Relaxed structures: I-42d CaGeN2(100) on R3m GeTe(11-20)

2 cells of CaGeN2(100) on 3 of GeTe(11-20), with [001] along [1-100]; the film is strained by +2.4% and −1.1% in the plane and −0.4% along its normal. The learned potential PET-MAD placed the film on the substrate, for up to three pairs of terminations. DFT then relaxed up to 6 Å on each side of the interface, with the rest of the substrate held and the rest of the film rigid, and the same atoms of each slab alone.

The interface (28 Ca, 61 Ge, 56 N and 33 Te atoms), relaxed in r2SCAN+rVV10:
178
Lattice="-4.0385 6.0019 0 -8.92 -6.0019 0 0 0 56" pbc="T T F"
Te -9.135 -3.241 7.426
Te -8.854 2.761 7.426
Te -4.534 2.761 7.426
Ge -8.939 0.068 7.695
Ge -4.619 0.068 7.695
Ge -0.3 0.068 7.695
Ge -6.84 -3.065 9.306
Ge -6.559 2.937 9.306
Ge -2.24 2.937 9.306
Te -11.156 -0.219 9.5
Te -6.836 -0.219 9.5
Te -2.517 -0.219 9.5
Te -9.098 -3.207 11.693
Te -4.778 -3.207 11.693
Te -4.497 2.795 11.693
Ge -8.726 0.078 11.772
Ge -4.406 0.078 11.772
Ge -0.087 0.078 11.772
Ge -6.639 -3.014 13.756
Te -11.106 -0.207 13.756
Te -6.787 -0.207 13.756
Te -2.467 -0.207 13.756
Ge -6.358 2.988 13.756
Ge -2.038 2.988 13.756
Te -9.087 -3.208 15.845
Te -4.768 -3.208 15.845
Ge -8.658 -0.013 15.845
Ge -4.338 -0.013 15.845
Ge -0.019 -0.013 15.845
Te -4.487 2.794 15.845
Ge -6.639 -3.014 17.933
Te -11.106 -0.207 17.933
Te -6.787 -0.207 17.933
Te -2.467 -0.207 17.933
Ge -6.358 2.988 17.933
Ge -2.038 2.988 17.933
Te -9.087 -3.208 20.021
Te -4.768 -3.208 20.021
Ge -8.658 -0.013 20.021
Ge -4.338 -0.013 20.021
Ge -0.019 -0.013 20.021
Te -4.487 2.794 20.021
Ge -6.639 -3.014 22.11
Te -11.106 -0.207 22.11
Te -6.787 -0.207 22.11
Te -2.467 -0.207 22.11
Ge -6.358 2.988 22.11
Ge -2.038 2.988 22.11
Te -9.094 -3.209 24.199
Te -4.397 2.775 24.21
Te -4.895 -3.184 24.311
Ge -4.276 -0.068 24.309
Ge -9.118 0.017 24.402
Ge -0.163 -0.03 24.353
Ge -2.176 3.079 26.112
Te -2.278 -0.212 26.249
Ge -6.363 3.029 26.159
Te -11.189 -0.202 26.304
Te -7.085 -0.108 26.253
Ge -6.708 -2.788 26.43
Te -4.46 2.309 28.133
Te -4.668 -2.153 28.333
Ge -5.825 0.183 28.827
Ge -9.368 1.175 29.169
Ge -4.65 4.868 29.192
Te -9.6 -3.123 29.272
N -1.99 -1.076 30.544
N -10.641 1.463 30.533
N -8.017 1.017 30.685
N -3.471 4.277 30.765
Ca -3.138 0.876 31.149
Ca -7.355 -2.384 31.261
Ge -6.286 0.72 31.323
Ca -3.822 -2.501 31.382
Ge -10.73 -2.18 31.42
Ca -8.607 -5.336 31.461
Ge -9.487 0.817 31.814
Ge -4.991 3.958 31.753
N -5.644 2.268 32.228
N -9.949 -0.843 32.451
N -6.481 -0.541 32.671
N -2.048 2.447 32.669
N -9.123 2.01 33.14
N -8.084 -3.678 33.241
N -3.606 -0.693 33.191
N -4.626 4.858 33.276
Ge -9.747 -3.729 34.115
Ge -5.239 -0.724 34.092
Ca -3.915 2.199 34.124
Ca -8.277 -0.941 34.156
Ge -6.504 -3.688 34.273
Ca -11.516 -0.852 34.314
Ge -2.06 -0.706 34.271
Ca -7.096 2.127 34.281
N -6.053 -2.083 35.106
N -1.604 0.897 35.108
N -5.162 0.621 35.435
N -9.618 -2.411 35.469
N -10.939 1.11 35.632
N -6.495 4.087 35.633
N -8.014 0.707 35.97
N -3.554 3.708 35.97
Ca -8.833 -5.297 36.894
Ge -10.855 -2.294 36.895
Ca -7.617 -2.293 36.893
Ca -4.373 -2.296 36.894
Ge -9.634 0.707 36.894
Ge -6.395 0.707 36.895
Ca -3.157 0.708 36.893
Ge -5.173 3.708 36.894
N -10.242 -0.794 37.819
N -5.782 2.207 37.819
N -6.647 -0.557 38.246
N -9.382 1.97 38.247
N -2.187 2.444 38.246
N -4.922 4.971 38.247
N -8.225 -3.794 38.678
N -3.765 -0.793 38.678
Ge -9.844 -3.794 39.602
Ge -6.606 -3.794 39.602
Ca -11.866 -0.793 39.601
Ca -8.622 -0.796 39.602
Ge -5.384 -0.793 39.602
Ge -2.146 -0.793 39.602
Ca -7.406 2.208 39.601
Ca -4.162 2.205 39.602
N -5.993 -2.294 40.527
N -1.533 0.707 40.527
N -9.593 -2.531 40.955
N -5.133 0.47 40.955
N -10.896 0.944 40.954
N -6.436 3.945 40.954
N -8.014 0.707 41.386
N -3.554 3.708 41.386
Ca -8.833 -5.297 42.31
Ge -10.855 -2.294 42.31
Ca -7.617 -2.293 42.309
Ca -4.373 -2.296 42.31
Ge -9.634 0.707 42.31
Ge -6.395 0.707 42.31
Ca -3.157 0.708 42.309
Ge -5.173 3.708 42.31
N -10.242 -0.794 43.235
N -5.782 2.207 43.235
N -9.417 2.006 43.611
N -4.957 5.007 43.611
N -6.667 -0.527 43.7
N -2.207 2.474 43.7
N -8.197 -3.893 44.102
N -3.737 -0.892 44.102
Ca -11.965 -0.631 44.916
Ca -7.505 2.37 44.916
Ge -9.82 -3.836 45
Ge -6.581 -3.821 45.039
Ge -5.36 -0.835 45
Ge -2.121 -0.82 45.039
Ca -8.681 -0.647 45.086
Ca -4.221 2.354 45.086
N -5.931 -2.315 45.951
N -1.471 0.686 45.951
N -10.621 0.703 46.207
N -6.161 3.704 46.207
N -9.393 -2.637 46.396
N -4.933 0.364 46.396
N -7.862 0.938 46.967
N -3.402 3.939 46.967
Ge -10.61 -1.815 47.446
Ge -6.15 1.186 47.446
Ge -9.644 0.934 47.816
Ge -5.184 3.935 47.816
Ca -8.712 -5.443 47.865
Ca -4.252 -2.442 47.865
Ca -7.521 -1.996 47.887
Ca -3.061 1.005 47.887
N -6.1 -3.567 48.648
N -9.767 -0.769 48.595
N -1.64 -0.566 48.648
N -5.307 2.232 48.595

The strained slab of I-42d CaGeN2(100) alone (28 Ca, 28 Ge and 56 N atoms), relaxed in r2SCAN+rVV10:
112
Lattice="-4.0385 6.0019 0 -8.92 -6.0019 0 0 0 32" pbc="T T F"
Ca -8.402 2.701 6.168
N -2.824 -1.777 6.848
N -6.713 -4.194 6.863
N -3.733 3.891 6.933
N -8.018 0.536 6.99
Ca -8.504 -5.703 7.558
Ge -5.427 3.668 7.768
Ca -7.727 -2.392 7.905
Ca -3.416 0.201 7.903
Ge -9.695 0.737 7.876
Ge -11.325 -2.389 8.072
Ge -6.752 0.659 8.239
N -10.301 -0.969 8.556
N -5.53 1.906 8.574
N -2.199 2.194 9.17
N -6.693 -0.751 9.34
N -4.918 4.702 9.314
N -9.26 1.464 9.508
N -8.184 -4.008 9.631
N -3.756 -0.886 9.823
Ca -7.6 2.624 10.475
Ge -9.787 -3.855 10.568
Ge -6.575 -3.919 10.62
Ge -2.107 -0.823 10.645
Ca -11.995 -0.683 10.65
Ca -8.735 -0.629 10.62
Ca -4.213 2.193 10.577
Ge -5.375 -0.86 10.675
N -5.877 -2.437 11.522
N -1.417 0.655 11.525
N -9.558 -2.55 11.902
N -5.076 0.399 12.001
N -10.892 0.893 12.017
N -6.394 3.94 12.014
N -7.962 0.692 12.398
N -3.502 3.693 12.398
Ca -8.781 -5.312 13.323
Ge -10.803 -2.309 13.323
Ca -7.565 -2.309 13.321
Ca -4.321 -2.312 13.323
Ge -9.582 0.692 13.322
Ge -6.343 0.692 13.323
Ca -3.105 0.692 13.321
Ge -5.122 3.693 13.322
N -10.19 -0.809 14.247
N -5.73 2.192 14.247
N -6.595 -0.572 14.674
N -9.33 1.955 14.675
N -2.135 2.429 14.674
N -4.87 4.956 14.675
N -8.173 -3.809 15.106
N -3.713 -0.808 15.106
Ge -9.792 -3.809 16.03
Ge -6.554 -3.809 16.031
Ca -11.814 -0.808 16.029
Ca -8.57 -0.811 16.03
Ge -5.332 -0.808 16.03
Ge -2.094 -0.808 16.031
Ca -7.354 2.193 16.029
Ca -4.11 2.19 16.03
N -5.941 -2.31 16.955
N -1.481 0.691 16.955
N -9.541 -2.546 17.383
N -5.081 0.455 17.383
N -10.844 0.928 17.382
N -6.384 3.929 17.382
N -7.962 0.692 17.814
N -3.502 3.693 17.814
Ca -8.781 -5.312 18.738
Ge -10.803 -2.309 18.738
Ca -7.565 -2.309 18.737
Ca -4.321 -2.312 18.738
Ge -9.582 0.692 18.738
Ge -6.343 0.692 18.738
Ca -3.105 0.692 18.737
Ge -5.122 3.693 18.738
N -10.19 -0.809 19.663
N -5.73 2.192 19.663
N -9.365 1.991 20.04
N -4.905 4.992 20.04
N -6.615 -0.542 20.128
N -2.155 2.459 20.128
N -8.145 -3.908 20.53
N -3.685 -0.907 20.53
Ca -11.913 -0.647 21.344
Ca -7.453 2.354 21.344
Ge -9.768 -3.851 21.428
Ge -5.309 -0.85 21.428
Ge -6.529 -3.836 21.467
Ge -2.069 -0.835 21.467
Ca -8.63 -0.663 21.514
Ca -4.17 2.338 21.514
N -5.879 -2.331 22.38
N -1.419 0.67 22.38
N -10.569 0.688 22.636
N -6.109 3.689 22.636
N -9.341 -2.652 22.824
N -4.881 0.349 22.824
N -7.81 0.923 23.395
N -3.35 3.924 23.395
Ge -10.558 -1.83 23.875
Ge -6.098 1.171 23.875
Ge -9.592 0.919 24.244
Ge -5.132 3.92 24.244
Ca -8.66 -5.458 24.294
Ca -4.2 -2.457 24.294
Ca -7.469 -2.011 24.315
Ca -3.009 0.99 24.315
N -9.715 -0.784 25.023
N -5.255 2.217 25.023
N -6.048 -3.582 25.076
N -1.588 -0.581 25.076

The interface (28 Ca, 61 Ge, 56 N and 33 Te atoms), relaxed in r2SCAN+rVV10:
178
Lattice="-4.0385 6.0019 0 -8.92 -6.0019 0 0 0 56" pbc="T T F"
Te -9.135 -3.241 7.25
Te -8.854 2.761 7.25
Te -4.534 2.761 7.25
Ge -8.939 0.068 7.519
Ge -4.619 0.068 7.519
Ge -0.3 0.068 7.519
Ge -6.84 -3.065 9.13
Ge -6.559 2.937 9.13
Ge -2.24 2.937 9.13
Te -11.156 -0.219 9.324
Te -6.836 -0.219 9.324
Te -2.517 -0.219 9.324
Te -9.098 -3.207 11.517
Te -4.778 -3.207 11.517
Te -4.497 2.795 11.517
Ge -8.726 0.078 11.596
Ge -4.406 0.078 11.596
Ge -0.087 0.078 11.596
Ge -6.639 -3.014 13.58
Te -11.106 -0.207 13.58
Te -6.787 -0.207 13.58
Te -2.467 -0.207 13.58
Ge -6.358 2.988 13.58
Ge -2.038 2.988 13.58
Te -9.087 -3.208 15.669
Te -4.768 -3.208 15.669
Ge -8.658 -0.013 15.669
Ge -4.338 -0.013 15.669
Ge -0.019 -0.013 15.669
Te -4.487 2.794 15.669
Ge -6.639 -3.014 17.757
Te -11.106 -0.207 17.757
Te -6.787 -0.207 17.757
Te -2.467 -0.207 17.757
Ge -6.358 2.988 17.757
Ge -2.038 2.988 17.757
Te -9.087 -3.208 19.845
Te -4.768 -3.208 19.845
Ge -8.658 -0.013 19.845
Ge -4.338 -0.013 19.845
Ge -0.019 -0.013 19.845
Te -4.487 2.794 19.845
Ge -6.639 -3.014 21.934
Te -11.106 -0.207 21.934
Te -6.787 -0.207 21.934
Te -2.467 -0.207 21.934
Ge -6.358 2.988 21.934
Ge -2.038 2.988 21.934
Te -9.132 -3.2 23.995
Ge -4.434 0.017 23.952
Ge -0.091 0.018 23.969
Te -8.71 2.774 24.044
Ge -8.649 -0.07 24.073
Te -4.497 2.779 24.076
Ge -6.713 -3.024 26.11
Te -11.238 -0.259 26.093
Te -6.805 -0.215 26.131
Te -2.43 -0.228 26.114
Ge -6.676 2.995 26.092
Ge -2.374 2.949 26.205
Ge -0.283 -0.113 27.885
Te -8.913 -3.312 28.115
Te -4.897 -3.154 28.096
Te -4.415 2.793 28.28
Ge -4.304 -0.253 28.352
Ge -8.524 0.084 28.426
N -3.51 -0.27 29.997
N -7.599 0.136 30.061
N -3.495 3.02 30.13
N -8.632 -3.35 30.192
Ca -6.51 -1.958 30.913
Ca -1.921 1.36 30.93
Ca -9.626 -1.328 31.05
Ge -7.773 -4.82 31.079
Ge -3.229 -1.717 31.14
Ca -5.127 1.294 31.097
Ge -8.181 1.58 31.13
Ge -3.863 4.454 31.225
N -10.006 1.495 31.685
N -5.571 4.504 31.95
N -4.477 -1.421 32.497
N -11.546 -1.764 32.58
N -8.685 -4.594 32.663
N -7.229 1.357 32.692
N -8.006 -1.616 32.844
N -3.508 1.369 32.886
Ca -5.329 -3.164 33.788
Ge -8.585 -3.126 33.808
Ge -7.426 -0.112 33.826
Ge -4.197 -0.119 33.819
Ca -10.761 0.073 33.824
Ge -2.905 2.871 33.836
Ca -1.004 -0.047 33.851
Ca -6.178 3.014 33.871
N -10.202 -3.211 34.742
N -5.805 -0.135 34.753
N -7.318 -3.387 35.162
N -2.929 -0.387 35.173
N -8.712 0.096 35.172
N -4.18 3.077 35.192
N -12.289 -0.135 35.602
N -7.829 2.866 35.602
Ge -7.641 -4.637 36.527
Ca -9.661 -1.632 36.527
Ca -6.42 -1.638 36.525
Ge -3.181 -1.636 36.527
Ge -8.439 1.366 36.526
Ca -5.201 1.369 36.527
Ca -1.96 1.363 36.525
Ge -3.979 4.367 36.526
N -10.059 1.368 37.452
N -5.599 4.369 37.452
N -8.906 -4.394 37.879
N -11.634 -1.878 37.879
N -4.446 -1.393 37.879
N -7.174 1.123 37.879
N -8.04 -1.635 38.31
N -3.579 1.366 38.31
Ge -8.65 -3.136 39.234
Ca -5.412 -3.133 39.235
Ca -10.669 -0.137 39.233
Ge -7.43 -0.136 39.235
Ge -4.19 -0.135 39.234
Ca -0.952 -0.132 39.235
Ca -6.21 2.864 39.233
Ge -2.97 2.865 39.235
N -10.27 -3.134 40.159
N -5.809 -0.133 40.159
N -7.385 -3.378 40.587
N -2.925 -0.377 40.587
N -8.696 0.107 40.586
N -4.236 3.108 40.586
N -12.289 -0.135 41.018
N -7.829 2.866 41.018
Ge -7.641 -4.637 41.943
Ca -9.661 -1.632 41.943
Ca -6.42 -1.638 41.941
Ge -3.181 -1.636 41.943
Ge -8.439 1.366 41.942
Ca -5.201 1.369 41.943
Ca -1.96 1.363 41.941
Ge -3.979 4.367 41.942
N -10.059 1.368 42.867
N -5.599 4.369 42.867
N -8.917 -4.381 43.281
N -11.646 -1.844 43.338
N -4.457 -1.38 43.281
N -7.186 1.157 43.338
N -8.045 -1.619 43.739
N -3.585 1.382 43.739
Ca -5.297 -3.205 44.571
Ge -8.637 -3.133 44.64
Ca -0.837 -0.204 44.571
Ge -4.177 -0.132 44.64
Ge -7.427 -0.135 44.682
Ca -10.692 -0.044 44.651
Ge -2.967 2.866 44.682
Ca -6.232 2.957 44.651
N -10.247 -3.186 45.639
N -5.787 -0.185 45.639
N -7.255 -3.528 45.844
N -2.795 -0.527 45.844
N -8.778 0.141 45.951
N -4.318 3.142 45.951
N -12.203 -0.174 46.569
N -7.742 2.827 46.569
Ge -8.67 1.38 47.332
Ge -4.21 4.381 47.332
Ge -7.692 -4.524 47.393
Ca -6.221 -1.928 47.35
Ge -3.232 -1.523 47.393
Ca -1.761 1.073 47.35
Ca -9.946 -1.558 47.458
Ca -5.486 1.443 47.458
N -7.319 0.071 48.496
N -2.859 3.072 48.496
N -7.921 -0.946 48.726
N -3.461 2.055 48.726

The strained slab of I-42d CaGeN2(100) alone (28 Ca, 28 Ge and 56 N atoms), relaxed in r2SCAN+rVV10:
112
Lattice="-4.0385 6.0019 0 -8.92 -6.0019 0 0 0 33.6" pbc="T T F"
Ca -5.242 1.335 7.007
N -3.749 2.956 7.607
N -7.334 0.477 7.703
N -3.827 -0.28 7.788
N -7.849 -2.905 7.858
Ca -9.48 -1.473 8.692
Ca -6.224 -1.343 8.691
Ca -2.267 1.488 8.658
Ge -7.496 -4.153 8.996
Ge -8.159 1.188 9.049
Ge -4.037 3.913 9.02
Ge -3.215 -1.222 9.109
N -9.952 1.049 9.487
N -5.551 4.604 9.745
N -11.553 -1.975 10.2
N -8.608 -4.507 10.39
N -4.352 -1.583 10.468
N -7.377 1.408 10.635
N -8.009 -1.544 10.668
N -3.332 1.233 10.75
Ca -10.751 -0.174 11.538
Ca -5.287 -3.343 11.618
Ge -8.549 -3.073 11.628
Ca -1.04 0.118 11.596
Ge -2.89 2.801 11.644
Ca -6.201 3.048 11.621
Ge -7.435 -0.101 11.709
Ge -4.189 -0.138 11.684
N -10.18 -3.164 12.53
N -5.801 -0.109 12.582
N -7.319 -3.36 12.991
N -2.913 -0.384 13.019
N -8.735 0.089 13.011
N -4.165 3.063 12.982
N -12.273 -0.14 13.418
N -7.813 2.861 13.418
Ge -7.625 -4.643 14.343
Ca -9.645 -1.638 14.342
Ca -6.405 -1.643 14.341
Ge -3.165 -1.642 14.343
Ge -8.423 1.36 14.342
Ca -5.185 1.363 14.342
Ca -1.945 1.358 14.341
Ge -3.963 4.361 14.342
N -10.043 1.362 15.267
N -5.583 4.363 15.267
N -8.891 -4.4 15.694
N -11.618 -1.883 15.695
N -4.431 -1.399 15.694
N -7.159 1.118 15.695
N -8.024 -1.641 16.126
N -3.564 1.36 16.126
Ge -8.634 -3.141 17.05
Ca -10.654 -0.143 17.049
Ge -4.174 -0.14 17.05
Ca -6.194 2.858 17.049
Ca -5.396 -3.138 17.05
Ge -7.414 -0.141 17.05
Ca -0.936 -0.137 17.05
Ge -2.954 2.86 17.05
N -10.254 -3.139 17.975
N -5.794 -0.138 17.975
N -7.369 -3.384 18.403
N -2.909 -0.383 18.403
N -8.68 0.102 18.402
N -4.22 3.103 18.402
N -12.273 -0.14 18.834
N -7.813 2.861 18.834
Ge -7.625 -4.643 19.758
Ca -9.645 -1.638 19.758
Ca -6.405 -1.643 19.757
Ge -3.165 -1.642 19.758
Ge -8.423 1.36 19.758
Ca -5.185 1.363 19.758
Ca -1.945 1.358 19.757
Ge -3.963 4.361 19.758
N -10.043 1.362 20.683
N -5.583 4.363 20.683
N -8.902 -4.386 21.096
N -4.442 -1.385 21.096
N -11.63 -1.85 21.154
N -7.17 1.151 21.154
N -8.029 -1.624 21.555
N -3.569 1.377 21.555
Ca -5.281 -3.21 22.387
Ca -0.821 -0.209 22.387
Ge -8.622 -3.139 22.456
Ge -7.412 -0.14 22.498
Ge -4.162 -0.138 22.456
Ca -10.677 -0.049 22.467
Ge -2.952 2.86 22.498
Ca -6.217 2.951 22.467
N -10.231 -3.191 23.454
N -5.771 -0.19 23.454
N -7.239 -3.534 23.66
N -2.779 -0.533 23.66
N -8.763 0.136 23.767
N -4.303 3.137 23.767
N -12.187 -0.179 24.385
N -7.727 2.822 24.385
Ge -8.655 1.374 25.147
Ge -4.195 4.375 25.147
Ge -7.676 -4.53 25.209
Ca -6.205 -1.934 25.166
Ge -3.216 -1.529 25.209
Ca -1.745 1.067 25.166
Ca -9.93 -1.563 25.274
Ca -5.47 1.437 25.274
N -7.303 0.066 26.311
N -2.843 3.067 26.311
N -7.906 -0.952 26.542
N -3.446 2.049 26.542
